Relaxed surfaces of TeTh3 (Pbcm)

Miller indices refer to the conventional cell with roughly a = 14.0 Å, b = 6.1 Å, c = 6.1 Å. A slab's termination, or an adsorbate's site, needn't be the most stable one. Unless it was free, the lattice is the bulk crystal's, which may come from another functional.

A (100) slab (4 Te and 12 Th atoms), relaxed in r2SCAN:
16
Lattice="6.0857 0 0 0 6.1428 0 0 0 27.2099" pbc="T T F"
Te 4.564 3.101 7.783
Te 1.521 6.114 7.783
Th 1.521 3.079 8.941
Th 4.564 6.136 8.941
Th 1.521 0.402 11.094
Th 4.564 2.669 11.094
Th 1.521 3.526 12.7
Th 4.564 5.689 12.7
Th 1.521 0.454 14.51
Th 4.564 2.617 14.51
Th 1.521 3.473 16.116
Th 4.564 5.741 16.116
Th 1.521 0.007 18.268
Th 4.564 3.064 18.268
Te 4.564 0.029 19.427
Te 1.521 3.042 19.427

A (031) slab (24 Te and 72 Th atoms), relaxed in r2SCAN with the first 36 atoms held:
96
Lattice="14.0232 0 0 0 19.2627 0 0 0 27.2429" pbc="T T F"
Th 2.247 2.418 11.691
Te 12.807 2.427 11.664
Te 12.807 12.047 11.698
Th 2.247 12.056 11.67
Th 6.078 2.298 12.046
Th 9.526 2.309 12.014
Th 4.497 5.418 12.318
Th 7.945 5.428 12.286
Th 11.776 5.309 12.64
Te 1.217 14.943 12.634
Te 1.217 5.3 12.668
Th 11.776 14.933 12.662
Th 4.497 14.825 12.985
Th 7.945 14.814 13.017
Th 6.078 17.944 13.256
Th 9.526 17.933 13.288
Th 2.247 8.186 13.632
Te 12.807 8.195 13.604
Th 2.247 17.824 13.611
Te 12.807 17.815 13.639
Th 6.078 8.066 13.987
Th 9.526 8.077 13.955
Th 7.945 11.196 14.226
Th 4.497 11.186 14.258
Te 1.217 1.448 14.575
Th 11.776 1.438 14.602
Te 1.217 11.068 14.609
Th 11.776 11.077 14.581
Th 4.497 1.33 14.925
Th 7.945 1.319 14.957
Th 6.078 4.449 15.197
Th 9.526 4.438 15.229
Te 12.807 13.963 15.545
Th 2.247 4.33 15.552
Te 12.807 4.32 15.579
Th 2.247 13.954 15.573
Th 3.056 10.086 8.441
Th 6.447 10.117 8.367
Te 10.065 0.978 8.544
Th 9.682 10.351 8.476
Th 4.644 13.078 8.497
Te 1.363 12.953 8.597
Th 7.983 13.266 8.562
Te 1.214 3.441 8.702
Th 11.61 13.002 8.962
Th 11.647 3.614 9.11
Th 4.439 3.535 9.294
Th 7.94 3.498 9.29
Th 5.898 6.599 9.303
Th 9.381 6.691 9.296
Te 12.8 15.947 9.534
Te 12.648 6.49 9.598
Th 2.128 6.319 9.81
Th 2.298 15.764 9.874
Th 5.939 15.825 10.068
Th 9.53 15.812 10.127
Th 4.507 18.989 10.277
Th 7.811 18.845 10.365
Te 1.32 18.758 10.572
Te 1.081 9.184 10.746
Th 11.658 9.258 10.825
Th 11.875 18.748 10.757
Th 4.419 9.085 11.032
Th 7.905 9.026 11.214
Th 6.086 12.168 11.389
Th 9.521 12.274 11.584
Th 9.521 13.736 15.659
Th 6.086 13.842 15.854
Th 7.905 16.984 16.029
Th 4.419 16.925 16.211
Th 11.658 16.752 16.418
Th 11.875 7.262 16.486
Te 1.081 16.826 16.497
Te 1.32 7.253 16.671
Th 7.811 7.165 16.878
Th 4.507 7.021 16.966
Th 9.53 10.198 17.115
Th 5.939 10.185 17.175
Th 2.128 0.428 17.433
Th 2.298 10.246 17.369
Te 12.648 0.257 17.645
Te 12.8 10.063 17.708
Th 5.898 0.148 17.94
Th 9.381 0.056 17.947
Th 4.439 3.212 17.949
Th 7.94 3.249 17.953
Th 11.647 3.134 18.133
Th 11.61 13.008 18.281
Te 1.214 3.307 18.541
Te 1.363 13.057 18.646
Te 10.065 5.769 18.699
Th 7.983 12.744 18.681
Th 4.644 12.933 18.746
Th 9.682 15.659 18.767
Th 3.056 15.924 18.802
Th 6.447 15.893 18.876

A (010) slab (8 Te and 24 Th atoms), relaxed in r2SCAN with the first 16 atoms held:
32
Lattice="6.0857 0 0 0 14.0232 0 0 0 25.6054" pbc="T T F"
Th 4.564 4.497 10.915
Th 4.564 7.945 10.881
Te 1.521 12.807 11.249
Te 4.564 1.217 11.285
Th 1.521 2.247 11.278
Th 4.564 11.776 11.256
Th 1.521 9.526 11.619
Th 1.521 6.078 11.653
Th 4.564 6.078 13.953
Th 4.564 9.526 13.987
Te 1.521 1.217 14.32
Th 4.564 2.247 14.327
Th 1.521 11.776 14.35
Te 4.564 12.807 14.356
Th 1.521 4.497 14.69
Th 1.521 7.945 14.724
Th 4.564 6.112 7.94
Th 4.564 9.401 7.862
Te 1.521 1.308 7.972
Te 4.564 12.645 8.044
Th 4.564 2.203 8.351
Th 1.521 11.513 8.426
Th 1.521 7.973 8.526
Th 1.521 4.514 8.593
Th 4.564 4.514 17.012
Th 4.564 7.973 17.079
Th 4.564 11.513 17.179
Th 1.521 2.203 17.254
Te 4.564 1.308 17.634
Te 1.521 12.645 17.562
Th 1.521 6.112 17.665
Th 1.521 9.401 17.743

A (120) slab (16 Te and 48 Th atoms), relaxed in r2SCAN with the first 22 atoms held:
64
Lattice="6.0857 0 0 0 28.7112 0 0 0 27.1358" pbc="T T F"
Th 4.564 7.679 11.491
Th 1.521 9.381 11.873
Th 4.564 20.211 11.891
Th 1.521 22.199 12.245
Th 4.564 4.317 12.262
Th 1.521 6.02 12.644
Th 1.521 18.824 12.949
Th 1.521 2.198 13.098
Th 4.564 16.549 13.076
Te 4.564 1.192 13.325
Te 1.521 15.54 13.29
Te 4.564 13.171 13.846
Te 1.521 27.519 13.811
Th 4.564 26.513 14.038
Th 1.521 12.163 14.06
Th 4.564 9.888 14.186
Th 4.564 22.691 14.492
Th 4.564 6.512 14.891
Th 1.521 24.394 14.874
Th 1.521 8.501 15.245
Th 4.564 19.33 15.262
Th 1.521 21.033 15.644
Te 1.521 25.843 7.576
Te 4.564 11.433 7.77
Th 4.564 8.298 8.217
Th 4.564 24.973 8.239
Th 1.521 10.324 8.582
Th 4.564 21.401 8.704
Th 4.564 5.242 9.004
Th 1.521 22.966 8.991
Th 1.521 7.034 9.292
Th 4.564 18.119 9.306
Th 1.521 19.61 9.599
Th 1.521 3.786 9.968
Te 1.521 0.6 10.061
Te 4.564 15.021 10.132
Th 4.564 1.565 10.236
Th 1.521 16.111 10.25
Te 4.564 26.939 10.75
Te 1.521 12.626 10.778
Th 1.521 25.976 10.934
Th 4.564 11.581 11.012
Th 4.564 23.668 11.317
Th 1.521 5.043 15.819
Th 1.521 17.131 16.123
Th 4.564 2.735 16.202
Te 1.521 1.772 16.386
Te 4.564 16.085 16.358
Th 4.564 12.6 16.886
Th 1.521 27.146 16.9
Te 1.521 13.69 17.004
Te 4.564 28.111 17.075
Th 4.564 24.926 17.168
Th 4.564 9.101 17.537
Th 1.521 10.593 17.83
Th 4.564 21.677 17.844
Th 4.564 5.745 18.144
Th 1.521 23.469 18.132
Th 1.521 7.31 18.432
Th 4.564 18.387 18.554
Th 1.521 3.738 18.897
Th 1.521 20.413 18.919
Te 1.521 17.278 19.365
Te 4.564 2.868 19.56

A (011) slab (12 Te and 36 Th atoms), relaxed in r2SCAN:
48
Lattice="8.6469 0 0 0 14.0232 0 0 0 28.574" pbc="T T F"
Th 3.24 7.79 8.206
Th 3.196 10.732 8.564
Th 3.59 4.318 8.712
Te 7.341 3.938 8.764
Th 0.377 9.357 9.481
Te 1.011 12.778 9.652
Te 5.421 12.819 9.706
Th 0.914 5.946 9.915
Th 1.241 2.236 10.062
Th 5.224 2.091 10.183
Th 5.747 9.605 10.188
Th 5.594 6.208 10.535
Th 2.812 8.239 11.65
Th 3.198 11.832 11.962
Th 7.608 11.805 11.983
Te 7.63 1.092 12.061
Th 3.182 4.302 12.205
Te 3.183 1.01 12.252
Th 7.627 4.383 12.349
Th 7.865 8.017 12.459
Th 5.116 9.494 13.827
Th 5.475 2.059 14.243
Th 5.123 6.076 14.179
Th 1.071 2.059 14.331
Te 1.041 12.656 14.289
Te 5.505 12.656 14.285
Th 1.423 6.076 14.395
Th 1.43 9.494 14.747
Th 7.327 8.017 16.115
Th 7.565 4.383 16.225
Te 3.363 1.01 16.322
Th 3.363 4.302 16.369
Te 7.563 1.092 16.513
Th 3.348 11.832 16.612
Th 7.585 11.805 16.591
Th 3.734 8.239 16.924
Th 0.952 6.208 18.039
Th 1.322 2.091 18.391
Th 0.799 9.605 18.386
Th 5.305 2.236 18.512
Th 5.632 5.946 18.659
Te 1.125 12.819 18.868
Te 5.535 12.778 18.922
Th 6.169 9.357 19.093
Te 7.852 3.938 19.81
Th 2.955 4.318 19.862
Th 3.35 10.732 20.01
Th 3.306 7.79 20.368

A (011) slab (20 Te and 60 Th atoms), relaxed in r2SCAN:
80
Lattice="8.6469 0 0 0 14.0232 0 0 0 37.2206" pbc="T T F"
Th 3.253 7.785 8.186
Th 3.19 10.718 8.572
Te 7.367 3.914 8.747
Th 3.564 4.304 8.672
Th 0.388 9.343 9.514
Te 1.018 12.781 9.655
Te 5.422 12.826 9.681
Th 0.923 5.939 9.899
Th 1.239 2.218 10.062
Th 5.218 2.108 10.196
Th 5.74 9.593 10.231
Th 5.595 6.187 10.451
Th 2.836 8.201 11.666
Th 3.222 11.842 11.948
Th 7.584 11.844 11.962
Te 7.615 1.129 12.096
Th 3.157 4.33 12.198
Te 3.178 1.037 12.271
Th 7.683 4.406 12.369
Th 7.881 7.984 12.486
Th 5.089 6.116 14.032
Th 5.177 9.506 13.951
Te 1.061 12.702 14.238
Th 5.429 2.119 14.28
Th 1.089 2.181 14.334
Te 5.464 12.72 14.253
Th 1.412 6.075 14.53
Th 1.407 9.49 14.609
Th 7.358 4.462 16.192
Th 7.337 7.919 16.183
Th 7.595 11.731 16.431
Th 3.306 11.764 16.445
Te 3.28 1.161 16.452
Te 7.619 1.172 16.478
Th 3.532 4.445 16.675
Th 3.615 7.904 16.765
Th 0.857 6.034 18.3
Th 0.924 9.5 18.356
Th 1.143 2.209 18.603
Th 5.483 2.209 18.618
Te 1.156 12.764 18.617
Te 5.47 12.764 18.603
Th 5.77 6.034 18.921
Th 5.703 9.5 18.865
Th 3.095 4.445 20.545
Th 3.012 7.904 20.455
Te 7.655 1.172 20.742
Te 3.346 1.161 20.768
Th 7.679 11.731 20.789
Th 3.32 11.764 20.775
Th 7.916 4.462 21.028
Th 7.936 7.919 21.037
Th 5.219 9.49 22.612
Th 5.214 6.075 22.691
Th 1.198 2.119 22.941
Th 5.538 2.181 22.887
Te 1.163 12.72 22.967
Te 5.565 12.702 22.982
Th 1.538 6.116 23.188
Th 1.45 9.506 23.27
Th 7.392 7.984 24.735
Te 3.448 1.037 24.949
Th 7.59 4.406 24.852
Th 3.469 4.33 25.023
Te 7.658 1.129 25.125
Th 3.404 11.842 25.273
Th 7.69 11.844 25.258
Th 3.791 8.201 25.555
Th 1.031 6.187 26.77
Th 1.409 2.108 27.025
Th 0.887 9.593 26.989
Th 5.387 2.218 27.159
Th 5.704 5.939 27.322
Te 1.204 12.826 27.54
Te 5.609 12.781 27.566
Th 6.239 9.343 27.707
Te 7.906 3.914 28.473
Th 3.063 4.304 28.548
Th 3.436 10.718 28.649
Th 3.373 7.785 29.035

A (032) slab (28 Te and 84 Th atoms), relaxed in r2SCAN with the first 40 atoms held:
112
Lattice="14.0232 0 0 0 22.0058 0 0 0 27.4929" pbc="T T F"
Th 7.945 14.195 11.728
Th 4.497 14.176 11.756
Te 12.807 2.987 12.033
Th 11.776 13.986 12.038
Th 2.247 2.971 12.057
Te 1.217 13.97 12.063
Th 9.526 2.781 12.34
Th 6.078 2.762 12.368
Th 9.526 20.94 12.605
Th 6.078 20.959 12.577
Th 11.776 9.734 12.906
Te 1.217 9.751 12.882
Th 2.247 20.75 12.888
Te 12.807 20.733 12.912
Th 4.497 9.544 13.189
Th 7.945 9.525 13.217
Th 7.945 5.717 13.427
Th 4.497 5.698 13.455
Th 11.776 5.508 13.737
Te 12.807 16.514 13.731
Te 1.217 5.491 13.761
Th 2.247 16.498 13.756
Th 9.526 16.308 14.038
Th 6.078 16.289 14.066
Th 6.078 12.48 14.276
Th 9.526 12.462 14.304
Te 1.217 1.272 14.581
Th 11.776 1.256 14.605
Th 2.247 12.271 14.587
Te 12.807 12.255 14.611
Th 7.945 1.047 14.916
Th 4.497 1.066 14.888
Th 7.945 19.244 15.125
Th 4.497 19.225 15.153
Te 12.807 8.036 15.43
Th 11.776 19.035 15.436
Th 2.247 8.02 15.455
Te 1.217 19.019 15.46
Th 9.526 7.829 15.737
Th 6.078 7.811 15.765
Th 4.57 9.542 8.432
Th 10.913 12.73 8.362
Th 7.491 12.868 8.385
Th 4.245 13.143 8.386
Te 1.425 8.973 8.454
Te 12.645 19.922 8.474
Te 10.172 2.53 8.703
Th 7.999 9.248 8.666
Th 11.651 9.125 8.907
Th 5.927 16.036 9.121
Th 9.578 19.724 9.088
Th 9.413 15.841 9.233
Th 2.932 19.742 9.23
Th 6.323 19.761 9.202
Te 12.663 15.523 9.275
Te 1.26 4.646 9.358
Th 2.287 15.69 9.616
Th 11.936 4.884 9.729
Th 4.455 4.562 9.896
Th 7.876 4.631 9.925
Th 4.579 0.727 9.958
Th 7.888 0.68 10.055
Te 1.346 0.439 10.234
Th 11.906 0.351 10.353
Th 2.201 11.47 10.363
Te 12.935 11.496 10.447
Th 9.569 11.364 10.75
Th 6.062 7.53 10.88
Th 5.945 11.265 10.866
Th 9.633 7.388 10.976
Th 2.213 7.233 11.053
Th 11.865 18.168 11.097
Te 12.957 7.309 11.307
Te 1.118 18.172 11.277
Th 4.453 18.084 11.46
Th 7.935 17.931 11.594
Th 6.088 4.075 15.899
Th 9.57 3.922 16.033
Te 12.905 3.834 16.216
Te 1.066 14.696 16.186
Th 2.158 3.838 16.396
Th 11.81 14.773 16.44
Th 4.39 14.618 16.517
Th 8.078 10.74 16.627
Th 7.961 14.476 16.613
Th 4.454 10.642 16.743
Te 1.088 10.51 17.046
Th 11.822 10.536 17.13
Th 2.117 21.655 17.139
Te 12.677 21.566 17.259
Th 6.135 21.326 17.438
Th 9.444 21.278 17.535
Th 6.147 17.375 17.568
Th 9.568 17.443 17.597
Th 2.087 17.122 17.764
Th 11.736 6.316 17.877
Te 12.763 17.36 18.135
Te 1.36 6.483 18.218
Th 7.7 2.245 18.291
Th 11.091 2.264 18.263
Th 4.61 6.165 18.26
Th 4.445 2.282 18.405
Th 8.097 5.97 18.371
Th 2.372 12.88 18.585
Th 6.024 12.757 18.827
Te 3.851 19.476 18.79
Te 1.378 2.084 19.019
Te 12.598 13.033 19.039
Th 9.778 8.863 19.107
Th 6.532 9.138 19.108
Th 3.11 9.276 19.13
Th 9.453 12.463 19.061
